Relaxed structures from a DFT study of Mn substituting for Rh at the coincidence interface of RhAl(110) with O-terminated α-quartz SiO2(0001)

They can include metastable forms and reference structures, such as a clean host or a free molecule. Learned potentials proposed many of the starting structures, and made any amorphous part.

A slab (Al61MnO72Rh60Si30, net moment 4.6 μB), relaxed in r2SCAN with the first 38 atoms held:
224
Lattice="0 8.4245 0 -14.8926 0 0 0 0 36.87" pbc="T T F"
Si -5.125 2.963 15.341
Si -7.641 7.001 15.289
Si -2.621 7.114 15.312
Si -10.2 2.523 15.372
Si -0.187 2.791 15.373
Si -12.622 6.789 15.406
O -1.437 8.027 15.895
O -3.936 3.695 16.121
O -11.61 2.44 16.175
O -14.025 6.661 16.205
O -8.972 6.839 16.205
O -6.437 7.47 16.239
O -1.427 2.673 16.416
O -6.325 2.757 16.416
O -9.073 2.814 16.507
O -14.063 3.468 16.507
O -3.625 6.866 16.564
O -11.574 7.216 16.624
Al -0.347 7.653 17.193
Al -12.498 3.417 17.413
Al -9.851 7.687 17.483
Al -3.614 3.521 17.828
Al -6.742 3.625 17.899
Al -0.682 3.595 17.859
Al -6.664 7.776 17.946
Al -9.608 3.59 18.023
Al -3.731 7.873 18.018
Rh -2.101 1.332 18.122
Al -12.581 7.77 18.12
Rh -14.122 1.272 18.214
Rh -8.294 1.284 18.189
Rh -11.154 1.368 18.217
Rh -5.258 1.433 18.183
Rh -11.219 5.459 18.215
Rh -14.065 5.607 18.196
Rh -8.239 5.644 18.19
Rh -5.18 5.597 18.221
Rh -2.212 5.625 18.195
O -2.749 1.036 6.5
O -8.439 1.5 6.647
O -6.134 5.41 6.63
O -11.154 5.582 6.608
O -4.102 1.054 6.683
O -13.625 1.512 6.816
O -1.943 4.702 6.779
O -10.154 6.41 7.568
O -5.234 6.357 7.579
O -12.615 2.353 7.748
O -7.538 2.225 7.772
Si -8.527 0.997 8.182
Si -3.43 1.279 8.245
Si -11.075 5.219 8.181
Si -6.109 5.15 8.226
Si -2.045 4.264 8.333
Si -13.468 1.124 8.383
O -2.78 2.787 8.406
O -10.401 3.881 8.716
O -7.962 8.016 8.659
O -12.764 8.186 8.822
O -2.747 8.322 8.809
O -5.371 3.91 8.884
O -9.789 1.351 9.119
O -0.625 3.974 9.097
O -2.641 5.586 9.11
O -4.756 1.388 9.22
O -7.347 5.525 9.183
O -12.264 5.624 9.191
O -14.659 1.446 9.416
Si -10.301 2.714 9.816
Si -7.879 6.905 9.823
Si -2.874 7.042 9.808
Si -12.751 6.987 9.908
Si -5.294 2.707 9.957
Si -0.334 2.789 10.141
O -11.739 2.402 10.496
O -9.328 6.581 10.476
O -14.214 6.783 10.521
O -4.344 6.966 10.496
O -6.758 2.419 10.594
O -1.682 2.393 10.93
O -9.271 3.175 10.969
O -1.808 7.322 11.015
O -6.887 7.451 10.975
O -4.261 3.161 11.123
O -11.75 7.338 11.131
O -14.118 3.273 11.212
Si -5.421 7.315 11.645
Si -12.656 2.884 11.743
Si -7.829 2.985 11.665
Si -10.259 7.104 11.691
Si -0.361 7.159 11.691
Si -2.863 2.931 11.887
O -9.689 0.086 12.223
O -7.355 4.411 12.238
O -5.077 0.289 12.392
O -12.022 4.199 12.415
O -14.748 0.05 12.515
O -2.445 4.348 12.542
O -12.723 1.697 12.841
O -0.383 5.97 12.783
O -5.463 6.132 12.752
O -7.978 1.952 12.901
O -10.267 6.045 12.927
O -3.006 1.811 13.032
Si -8.833 0.705 13.44
Si -6.4 4.995 13.406
Si -13.698 0.651 13.59
Si -4.081 0.746 13.585
Si -11.129 4.848 13.582
Si -1.36 4.96 13.559
O -5.506 3.806 14.016
O -0.426 3.776 14.144
O -3.324 7.839 14.069
O -7.842 8.046 14.074
O -10.203 3.737 14.289
O -12.767 7.931 14.273
O -9.878 1.15 14.602
O -7.311 5.573 14.606
O -12.121 5.423 14.739
O -14.468 1.421 14.797
O -4.812 1.446 14.836
O -2.077 5.683 14.8
Al -0.719 1.443 20.144
Al -6.707 1.459 20.129
Al -3.682 1.471 20.081
Rh -2.198 3.543 20.122
Rh -14.129 3.569 20.138
Al -6.683 5.682 20.121
Al -3.688 5.668 20.15
Al -0.729 5.674 20.115
Al -9.661 1.449 20.167
Al -12.64 1.463 20.167
Rh -11.144 3.546 20.183
Rh -8.149 3.574 20.154
Rh -5.183 3.57 20.157
Al -12.635 5.651 20.19
Al -9.667 5.678 20.158
Rh -14.137 7.744 20.193
Rh -11.121 7.768 20.183
Rh -8.162 7.779 20.181
Rh -5.184 7.797 20.161
Rh -2.22 7.8 20.175
Al -12.639 3.562 22.226
Al -9.662 3.569 22.219
Al -6.66 3.573 22.221
Al -3.692 3.567 22.21
Al -0.712 3.567 22.204
Al -12.637 7.777 22.221
Al -9.639 7.779 22.24
Al -6.684 7.787 22.217
Al -3.685 7.792 22.217
Al -0.728 7.779 22.236
Rh -14.125 1.459 22.262
Rh -11.146 1.461 22.282
Rh -8.165 1.481 22.265
Rh -5.181 1.466 22.25
Rh -2.208 1.481 22.27
Rh -14.131 5.673 22.277
Rh -11.142 5.677 22.274
Rh -8.159 5.672 22.266
Rh -5.184 5.691 22.257
Rh -2.206 5.668 22.258
Al -6.672 1.473 24.345
Rh -14.12 3.574 24.348
Rh -11.142 3.577 24.346
Rh -8.168 3.577 24.339
Rh -5.186 3.58 24.334
Al -6.679 5.683 24.349
Al -3.699 5.68 24.348
Rh -14.123 7.791 24.347
Rh -11.139 7.787 24.345
Rh -8.162 7.793 24.343
Rh -5.191 7.791 24.344
Al -12.637 1.467 24.367
Al -9.655 1.471 24.36
Al -3.696 1.476 24.358
Al -0.717 1.469 24.364
Rh -2.204 3.582 24.357
Al -12.631 5.682 24.355
Al -9.65 5.681 24.357
Al -0.718 5.683 24.364
Rh -2.211 7.79 24.354
Rh -14.111 1.447 26.434
Rh -11.136 1.471 26.419
Rh -8.166 1.469 26.411
Rh -5.199 1.5 26.419
Rh -2.21 1.473 26.44
Rh -14.11 5.71 26.414
Rh -11.137 5.683 26.415
Rh -8.167 5.685 26.412
Rh -5.198 5.655 26.414
Rh -2.212 5.686 26.428
Al -12.621 3.576 26.471
Al -9.649 3.577 26.479
Al -6.711 3.577 26.46
Al -3.708 3.576 26.477
Al -0.685 3.56 26.485
Al -12.602 7.791 26.471
Al -9.655 7.789 26.478
Al -6.683 7.79 26.473
Al -3.731 7.791 26.457
Al -0.712 7.803 26.504
Rh -14.063 3.618 28.462
Rh -11.127 3.569 28.471
Rh -8.159 3.575 28.476
Rh -5.217 3.569 28.542
Rh -2.249 3.622 28.523
Rh -14.09 7.735 28.546
Rh -2.222 7.739 28.529
Rh -11.133 7.789 28.48
Rh -8.17 7.788 28.468
Rh -5.217 7.789 28.458
Al -3.699 1.395 28.555
Al -12.629 1.472 28.646
Al -9.648 1.471 28.635
Al -0.691 5.612 28.551
Al -9.65 5.677 28.636
Al -3.747 5.743 28.569
Al -6.703 1.457 28.655
Al -12.579 5.671 28.658
Al -6.701 5.691 28.655
Mn -0.686 1.534 28.751
Al -3.713 3.558 30.366
Al -0.721 7.758 30.361

A slab (Al61MnO72Rh60Si30, net moment 3.7 μB), relaxed in r2SCAN with the first 38 atoms held:
224
Lattice="0 8.4245 0 -14.8926 0 0 0 0 36.87" pbc="T T F"
Si -5.125 2.963 15.341
Si -7.641 7.001 15.289
Si -2.621 7.114 15.312
Si -10.2 2.523 15.372
Si -0.187 2.791 15.373
Si -12.622 6.789 15.406
O -1.437 8.027 15.895
O -3.936 3.695 16.121
O -11.61 2.44 16.175
O -14.025 6.661 16.205
O -8.972 6.839 16.205
O -6.437 7.47 16.239
O -1.427 2.673 16.416
O -6.325 2.757 16.416
O -9.073 2.814 16.507
O -14.063 3.468 16.507
O -3.625 6.866 16.564
O -11.574 7.216 16.624
Al -0.347 7.653 17.193
Al -12.498 3.417 17.413
Al -9.851 7.687 17.483
Al -3.614 3.521 17.828
Al -6.742 3.625 17.899
Al -0.682 3.595 17.859
Al -6.664 7.776 17.946
Al -9.608 3.59 18.023
Al -3.731 7.873 18.018
Rh -2.101 1.332 18.122
Al -12.581 7.77 18.12
Rh -14.122 1.272 18.214
Rh -8.294 1.284 18.189
Rh -11.154 1.368 18.217
Rh -5.258 1.433 18.183
Rh -11.219 5.459 18.215
Rh -14.065 5.607 18.196
Rh -8.239 5.644 18.19
Rh -5.18 5.597 18.221
Rh -2.212 5.625 18.195
O -2.749 1.036 6.499
O -8.44 1.5 6.645
O -6.137 5.407 6.628
O -11.153 5.582 6.607
O -4.102 1.056 6.682
O -13.623 1.514 6.816
O -1.944 4.703 6.779
O -10.154 6.41 7.567
O -5.234 6.352 7.574
O -7.538 2.225 7.77
O -12.614 2.353 7.75
Si -8.527 0.997 8.18
Si -3.429 1.279 8.245
Si -6.11 5.149 8.223
Si -11.075 5.219 8.18
Si -2.045 4.264 8.332
Si -13.467 1.124 8.382
O -2.779 2.787 8.406
O -10.401 3.881 8.716
O -7.963 8.016 8.658
O -12.765 8.184 8.82
O -2.747 8.322 8.808
O -5.372 3.909 8.884
O -9.788 1.351 9.119
O -0.624 3.973 9.096
O -2.642 5.586 9.11
O -4.756 1.387 9.22
O -7.346 5.526 9.182
O -12.264 5.624 9.19
O -14.658 1.446 9.415
Si -10.3 2.715 9.816
Si -7.878 6.906 9.822
Si -2.874 7.042 9.807
Si -12.751 6.986 9.907
Si -5.294 2.706 9.957
Si -0.334 2.789 10.14
O -11.739 2.402 10.496
O -9.327 6.581 10.476
O -14.213 6.782 10.521
O -4.344 6.966 10.496
O -6.757 2.419 10.594
O -1.681 2.393 10.93
O -9.271 3.175 10.969
O -1.808 7.322 11.014
O -6.887 7.452 10.974
O -4.261 3.161 11.122
O -11.749 7.338 11.129
O -14.118 3.273 11.211
Si -5.421 7.315 11.644
Si -12.656 2.884 11.743
Si -7.829 2.985 11.665
Si -10.259 7.104 11.69
Si -0.36 7.159 11.69
Si -2.863 2.932 11.886
O -9.689 0.086 12.223
O -7.354 4.411 12.238
O -5.077 0.289 12.391
O -12.023 4.199 12.415
O -14.748 0.05 12.514
O -2.445 4.348 12.541
O -12.723 1.698 12.84
O -0.383 5.971 12.783
O -5.463 6.132 12.752
O -7.978 1.952 12.901
O -10.267 6.045 12.926
O -3.006 1.811 13.031
Si -8.834 0.705 13.44
Si -6.4 4.995 13.406
Si -13.698 0.651 13.589
Si -4.081 0.746 13.585
Si -11.129 4.848 13.581
Si -1.36 4.96 13.559
O -5.506 3.807 14.016
O -0.426 3.776 14.144
O -3.324 7.84 14.069
O -7.843 8.046 14.074
O -10.203 3.737 14.288
O -12.768 7.931 14.273
O -9.878 1.15 14.603
O -7.311 5.573 14.606
O -12.121 5.423 14.739
O -14.468 1.421 14.796
O -4.812 1.446 14.835
O -2.077 5.683 14.8
Al -0.718 1.442 20.142
Al -6.707 1.459 20.13
Al -3.684 1.47 20.079
Rh -2.198 3.542 20.117
Rh -14.127 3.568 20.135
Al -6.682 5.681 20.123
Al -3.69 5.666 20.149
Al -0.728 5.673 20.114
Al -12.638 1.463 20.167
Al -9.661 1.45 20.169
Rh -11.143 3.546 20.186
Rh -8.149 3.575 20.156
Rh -5.184 3.568 20.157
Al -12.633 5.652 20.19
Al -9.666 5.678 20.159
Rh -14.136 7.744 20.191
Rh -11.12 7.768 20.184
Rh -8.163 7.779 20.182
Rh -5.185 7.796 20.16
Rh -2.22 7.799 20.174
Al -12.638 3.564 22.228
Al -9.662 3.569 22.224
Al -6.661 3.571 22.222
Al -3.694 3.564 22.207
Al -0.711 3.566 22.199
Al -12.636 7.778 22.221
Al -9.639 7.782 22.242
Al -6.684 7.786 22.218
Al -3.687 7.787 22.215
Al -0.727 7.776 22.231
Rh -14.123 1.459 22.258
Rh -11.146 1.463 22.288
Rh -8.165 1.481 22.268
Rh -5.182 1.462 22.251
Rh -2.209 1.481 22.262
Rh -14.131 5.674 22.274
Rh -11.14 5.679 22.277
Rh -8.159 5.672 22.268
Rh -5.184 5.688 22.259
Rh -2.206 5.661 22.254
Al -0.716 1.467 24.349
Rh -14.122 3.581 24.339
Rh -8.167 3.576 24.342
Rh -5.186 3.577 24.331
Rh -2.204 3.576 24.347
Al -6.68 5.68 24.349
Rh -14.124 7.79 24.34
Rh -11.139 7.792 24.35
Rh -8.162 7.796 24.346
Rh -5.188 7.782 24.348
Rh -2.211 7.776 24.341
Al -12.645 1.474 24.377
Al -9.657 1.475 24.367
Al -6.665 1.472 24.352
Al -3.698 1.467 24.352
Rh -11.143 3.582 24.354
Al -12.63 5.685 24.351
Al -9.648 5.683 24.36
Al -3.687 5.673 24.357
Al -0.726 5.679 24.367
Rh -14.137 1.467 26.43
Rh -11.14 1.483 26.431
Rh -8.163 1.473 26.417
Rh -5.185 1.499 26.426
Rh -2.206 1.469 26.411
Rh -5.194 5.642 26.414
Rh -14.105 5.711 26.398
Rh -11.137 5.689 26.42
Rh -8.163 5.686 26.415
Al -12.638 3.583 26.481
Al -9.647 3.582 26.483
Al -6.701 3.573 26.463
Al -3.684 3.558 26.47
Al -0.694 3.552 26.486
Rh -2.207 5.617 26.463
Al -12.606 7.806 26.46
Al -9.654 7.794 26.484
Al -6.68 7.79 26.469
Al -3.718 7.777 26.454
Al -0.716 7.802 26.492
Rh -5.228 7.809 28.45
Rh -11.134 3.579 28.473
Rh -8.146 3.581 28.476
Rh -5.144 3.554 28.54
Rh -14.128 3.674 28.472
Rh -2.218 7.643 28.492
Rh -14.068 7.773 28.494
Rh -11.139 7.811 28.479
Rh -8.161 7.795 28.471
Al -3.605 1.352 28.579
Al -12.711 1.512 28.631
Al -9.645 1.476 28.631
Al -12.597 5.694 28.648
Al -9.652 5.696 28.628
Al -6.694 5.691 28.647
Al -0.579 5.744 28.593
Al -3.819 5.762 28.59
Al -6.692 1.471 28.651
Rh -0.853 1.578 28.787
Mn -2.12 3.635 28.827
Al -0.706 8.202 30.318
Al -4.151 3.569 30.629

A slab (Al61MnO72Rh60Si30, net moment 4.6 μB), relaxed in r2SCAN with the first 38 atoms held:
224
Lattice="0 8.4245 0 -14.8926 0 0 0 0 36.87" pbc="T T F"
Si -5.125 2.963 15.341
Si -7.641 7.001 15.289
Si -2.621 7.114 15.312
Si -10.2 2.523 15.372
Si -0.187 2.791 15.373
Si -12.622 6.789 15.406
O -1.437 8.027 15.895
O -3.936 3.695 16.121
O -11.61 2.44 16.175
O -14.025 6.661 16.205
O -8.972 6.839 16.205
O -6.437 7.47 16.239
O -1.427 2.673 16.416
O -6.325 2.757 16.416
O -9.073 2.814 16.507
O -14.063 3.468 16.507
O -3.625 6.866 16.564
O -11.574 7.216 16.624
Al -0.347 7.653 17.193
Al -12.498 3.417 17.413
Al -9.851 7.687 17.483
Al -3.614 3.521 17.828
Al -6.742 3.625 17.899
Al -0.682 3.595 17.859
Al -6.664 7.776 17.946
Al -9.608 3.59 18.023
Al -3.731 7.873 18.018
Rh -2.101 1.332 18.122
Al -12.581 7.77 18.12
Rh -14.122 1.272 18.214
Rh -8.294 1.284 18.189
Rh -11.154 1.368 18.217
Rh -5.258 1.433 18.183
Rh -11.219 5.459 18.215
Rh -14.065 5.607 18.196
Rh -8.239 5.644 18.19
Rh -5.18 5.597 18.221
Rh -2.212 5.625 18.195
O -2.749 1.035 6.499
O -8.439 1.5 6.645
O -6.135 5.408 6.629
O -11.153 5.581 6.606
O -4.101 1.057 6.682
O -13.622 1.514 6.816
O -1.944 4.704 6.779
O -10.153 6.41 7.567
O -5.232 6.353 7.576
O -12.613 2.354 7.75
O -7.537 2.224 7.77
Si -8.527 0.997 8.18
Si -3.43 1.279 8.245
Si -6.109 5.149 8.224
Si -11.075 5.219 8.18
Si -2.045 4.264 8.332
Si -13.467 1.124 8.382
O -2.779 2.787 8.406
O -10.4 3.881 8.716
O -7.963 8.016 8.658
O -12.765 8.185 8.82
O -2.748 8.321 8.807
O -5.372 3.909 8.884
O -9.788 1.351 9.119
O -0.624 3.974 9.095
O -2.642 5.586 9.11
O -4.756 1.387 9.22
O -7.346 5.526 9.182
O -12.264 5.624 9.189
O -14.658 1.446 9.415
Si -10.3 2.715 9.815
Si -7.878 6.906 9.822
Si -2.874 7.041 9.807
Si -12.751 6.986 9.907
Si -5.294 2.706 9.957
Si -0.334 2.789 10.14
O -11.738 2.402 10.496
O -9.327 6.581 10.476
O -14.213 6.782 10.521
O -4.344 6.966 10.496
O -6.757 2.419 10.594
O -1.681 2.394 10.929
O -9.271 3.175 10.969
O -1.808 7.322 11.013
O -6.887 7.452 10.974
O -4.261 3.161 11.122
O -11.749 7.338 11.129
O -14.118 3.273 11.21
Si -5.421 7.315 11.644
Si -12.656 2.884 11.743
Si -7.829 2.985 11.665
Si -10.259 7.104 11.69
Si -0.36 7.159 11.69
Si -2.863 2.931 11.886
O -9.689 0.086 12.223
O -7.354 4.411 12.238
O -5.077 0.289 12.391
O -12.023 4.199 12.415
O -14.748 0.049 12.514
O -2.445 4.347 12.542
O -12.723 1.697 12.84
O -0.383 5.97 12.782
O -5.463 6.132 12.752
O -7.978 1.952 12.901
O -10.267 6.045 12.926
O -3.005 1.811 13.031
Si -8.834 0.704 13.44
Si -6.4 4.995 13.406
Si -13.698 0.651 13.589
Si -4.081 0.746 13.585
Si -11.129 4.848 13.581
Si -1.36 4.96 13.558
O -5.506 3.807 14.016
O -0.426 3.776 14.144
O -3.324 7.839 14.069
O -7.843 8.046 14.074
O -10.203 3.737 14.289
O -12.768 7.931 14.273
O -9.878 1.15 14.602
O -7.311 5.573 14.606
O -12.121 5.423 14.739
O -14.468 1.421 14.796
O -4.812 1.446 14.835
O -2.077 5.683 14.8
Al -0.719 1.443 20.142
Al -6.705 1.461 20.131
Al -3.685 1.472 20.08
Rh -2.199 3.542 20.12
Rh -14.128 3.568 20.134
Al -6.682 5.682 20.122
Al -3.689 5.668 20.15
Al -0.729 5.673 20.114
Al -9.66 1.449 20.168
Al -12.639 1.462 20.165
Rh -11.143 3.544 20.184
Rh -8.149 3.575 20.155
Rh -5.184 3.571 20.158
Al -12.633 5.649 20.189
Al -9.667 5.677 20.159
Rh -14.136 7.743 20.193
Rh -11.119 7.767 20.183
Rh -8.161 7.779 20.181
Rh -5.185 7.798 20.161
Rh -2.22 7.801 20.173
Al -12.639 3.561 22.227
Al -9.661 3.568 22.222
Al -6.661 3.574 22.225
Al -3.694 3.569 22.21
Al -0.713 3.567 22.201
Al -12.634 7.773 22.218
Al -9.638 7.779 22.241
Al -6.683 7.79 22.217
Al -3.687 7.793 22.216
Al -0.729 7.776 22.232
Rh -14.124 1.459 22.258
Rh -11.144 1.459 22.283
Rh -8.165 1.482 22.268
Rh -5.18 1.469 22.256
Rh -2.21 1.482 22.265
Rh -14.131 5.667 22.276
Rh -11.142 5.675 22.276
Rh -8.158 5.673 22.267
Rh -5.186 5.693 22.259
Rh -2.206 5.669 22.254
Al -0.722 1.468 24.346
Rh -14.122 3.568 24.343
Rh -11.141 3.578 24.348
Rh -8.169 3.578 24.345
Rh -5.186 3.585 24.341
Rh -2.206 3.59 24.346
Al -3.701 5.684 24.345
Rh -14.12 7.775 24.339
Rh -11.139 7.78 24.346
Rh -8.159 7.797 24.345
Rh -5.19 7.798 24.349
Rh -2.21 7.788 24.346
Al -12.633 1.462 24.356
Al -9.657 1.473 24.364
Al -6.669 1.479 24.35
Al -3.688 1.482 24.369
Al -12.643 5.672 24.362
Al -9.645 5.678 24.354
Al -6.679 5.686 24.353
Al -0.712 5.677 24.367
Rh -14.113 1.46 26.397
Rh -11.145 1.473 26.423
Rh -8.168 1.478 26.416
Rh -5.195 1.513 26.43
Rh -2.187 1.492 26.434
Rh -11.137 5.671 26.413
Rh -8.171 5.686 26.417
Rh -5.198 5.665 26.419
Rh -2.217 5.686 26.416
Al -0.7 3.544 26.499
Al -12.634 3.558 26.481
Al -9.666 3.574 26.498
Al -6.709 3.585 26.464
Al -3.694 3.584 26.49
Rh -14.117 5.616 26.453
Al -12.61 7.777 26.455
Al -9.647 7.791 26.466
Al -6.681 7.797 26.479
Al -3.726 7.808 26.454
Al -0.712 7.805 26.482
Rh -11.239 3.555 28.497
Rh -8.169 3.584 28.48
Rh -5.213 3.585 28.548
Rh -14.094 7.637 28.473
Rh -11.1 7.813 28.463
Rh -8.172 7.799 28.47
Rh -5.212 7.816 28.462
Rh -2.23 7.781 28.483
Al -12.709 1.375 28.622
Al -3.64 1.437 28.554
Al -9.653 1.492 28.636
Al -6.701 1.469 28.649
Rh -2.207 3.673 28.554
Al -12.483 5.744 28.635
Al -9.647 5.672 28.639
Al -0.824 5.745 28.591
Al -3.736 5.774 28.567
Al -6.698 5.713 28.651
Rh -0.516 1.587 28.788
Mn -14.128 3.64 28.895
Al -0.681 8.215 30.306
Al -3.704 3.595 30.372
